Relaxed structures: Os(0001) on ZrN(001) (rock salt structure)

The metal film is strained to fit the substrate, and the learned potential PET-MAD placed it. DFT then relaxed the substrate's upper half and the film's two nearest planes, with the rest of the film rigid.

The substrate's slab alone (32 N and 32 Zr atoms), relaxed in r2SCAN+rVV10:
64
Lattice="3.2365 6.4731 0 -9.7096 6.4731 0 0 0 27.3061" pbc="T T F"
N 0 -0.001 5.5
N -3.236 3.236 5.5
N 0 3.236 5.5
N -6.473 6.473 5.5
N -3.236 6.473 5.5
N 0 6.473 5.5
N -6.473 9.709 5.5
N -3.236 9.709 5.5
Zr -1.618 1.618 5.649
Zr -4.855 4.854 5.649
Zr -1.618 4.854 5.649
Zr 1.618 4.855 5.649
Zr -8.091 8.091 5.649
Zr -4.855 8.091 5.649
Zr -1.618 8.091 5.649
Zr -4.855 11.328 5.649
Zr 0 0 7.828
N -1.618 1.618 7.828
Zr -3.236 3.236 7.828
Zr 0 3.236 7.828
N -4.855 4.855 7.828
N -1.618 4.855 7.828
N 1.618 4.855 7.828
Zr -6.473 6.473 7.828
Zr -3.236 6.473 7.828
Zr 0 6.473 7.828
N -8.091 8.091 7.828
N -4.855 8.091 7.828
N -1.618 8.091 7.828
Zr -6.473 9.71 7.828
Zr -3.236 9.71 7.828
N -4.855 11.328 7.828
Zr -1.619 1.617 10.102
N -3.237 3.236 10.147
N -0.001 3.236 10.147
Zr -4.855 4.854 10.102
Zr -1.619 4.854 10.102
Zr 1.618 4.854 10.102
N -6.474 6.472 10.147
N -3.237 6.472 10.147
N -0.001 6.472 10.147
N 3.236 6.472 10.147
Zr -8.092 8.091 10.102
Zr -4.855 8.091 10.102
Zr -1.619 8.091 10.102
N -6.474 9.709 10.147
N -3.237 9.709 10.147
Zr -4.855 11.327 10.102
Zr -3.237 3.235 12.303
Zr -0.001 3.235 12.303
Zr -6.474 6.472 12.303
Zr -3.237 6.472 12.303
Zr -0.001 6.472 12.303
Zr 3.236 6.472 12.303
Zr -6.474 9.708 12.303
Zr -3.237 9.708 12.303
N -1.619 1.617 12.448
N -4.856 4.853 12.448
N -1.619 4.853 12.448
N 1.617 4.853 12.448
N -8.092 8.09 12.448
N -4.856 8.09 12.448
N -1.619 8.09 12.448
N -4.856 11.326 12.448

The strained film alone (52 Os atoms), relaxed in r2SCAN+rVV10:
52
Lattice="3.2365 6.4731 0 -9.7096 6.4731 0 0 0 27.3061" pbc="T T F"
Os 0.266 2.171 14.618
Os -2.472 2.669 14.618
Os -0.48 4.661 14.618
Os -3.219 5.159 14.618
Os -5.958 5.657 14.618
Os -8.696 6.155 14.618
Os 1.511 6.652 14.618
Os -1.227 7.15 14.618
Os -3.966 7.648 14.618
Os -6.705 8.146 14.618
Os -1.974 9.64 14.618
Os -4.713 10.138 14.618
Os -7.451 10.636 14.618
Os -1.268 1.681 16.704
Os 0.724 3.673 16.704
Os -2.014 4.171 16.704
Os -4.753 4.669 16.704
Os -7.492 5.167 16.704
Os 2.716 5.665 16.704
Os -0.023 6.163 16.704
Os -2.761 6.661 16.704
Os -5.5 7.159 16.704
Os -8.239 7.657 16.704
Os -0.77 8.652 16.704
Os -3.508 9.15 16.704
Os -6.247 9.648 16.704
Os 0.275 2.176 18.854
Os -2.464 2.674 18.854
Os -0.472 4.665 18.854
Os -3.211 5.163 18.854
Os -5.95 5.661 18.854
Os -8.688 6.159 18.854
Os 1.519 6.657 18.854
Os -1.219 7.155 18.854
Os -3.958 7.653 18.854
Os -6.696 8.151 18.854
Os -1.966 9.645 18.854
Os -4.705 10.143 18.854
Os -7.443 10.641 18.854
Os -1.302 1.678 21.009
Os 0.689 3.67 21.009
Os -2.049 4.168 21.009
Os -4.788 4.665 21.009
Os -7.526 5.163 21.009
Os 2.681 5.661 21.009
Os -0.057 6.159 21.009
Os -2.796 6.657 21.009
Os -5.535 7.155 21.009
Os -8.273 7.653 21.009
Os -0.804 8.649 21.009
Os -3.543 9.147 21.009
Os -6.281 9.645 21.009
